Relaxed crystal structures

Sc4Se3S (Cmmm), relaxed in PBEsol:
{"group": "Cmmm", "cell": {"a": 7.594, "b": 10.685, "c": 3.752}, "sites": [["Sc", "4g", 0.226, 0, 0], ["Sc", "4j", 0, 0.2353, 0.5], ["Se", "2c", 0.5, 0, 0.5], ["Se", "4e", 0.25, 0.25, 0], ["S", "2d", 0, 0, 0.5]]}
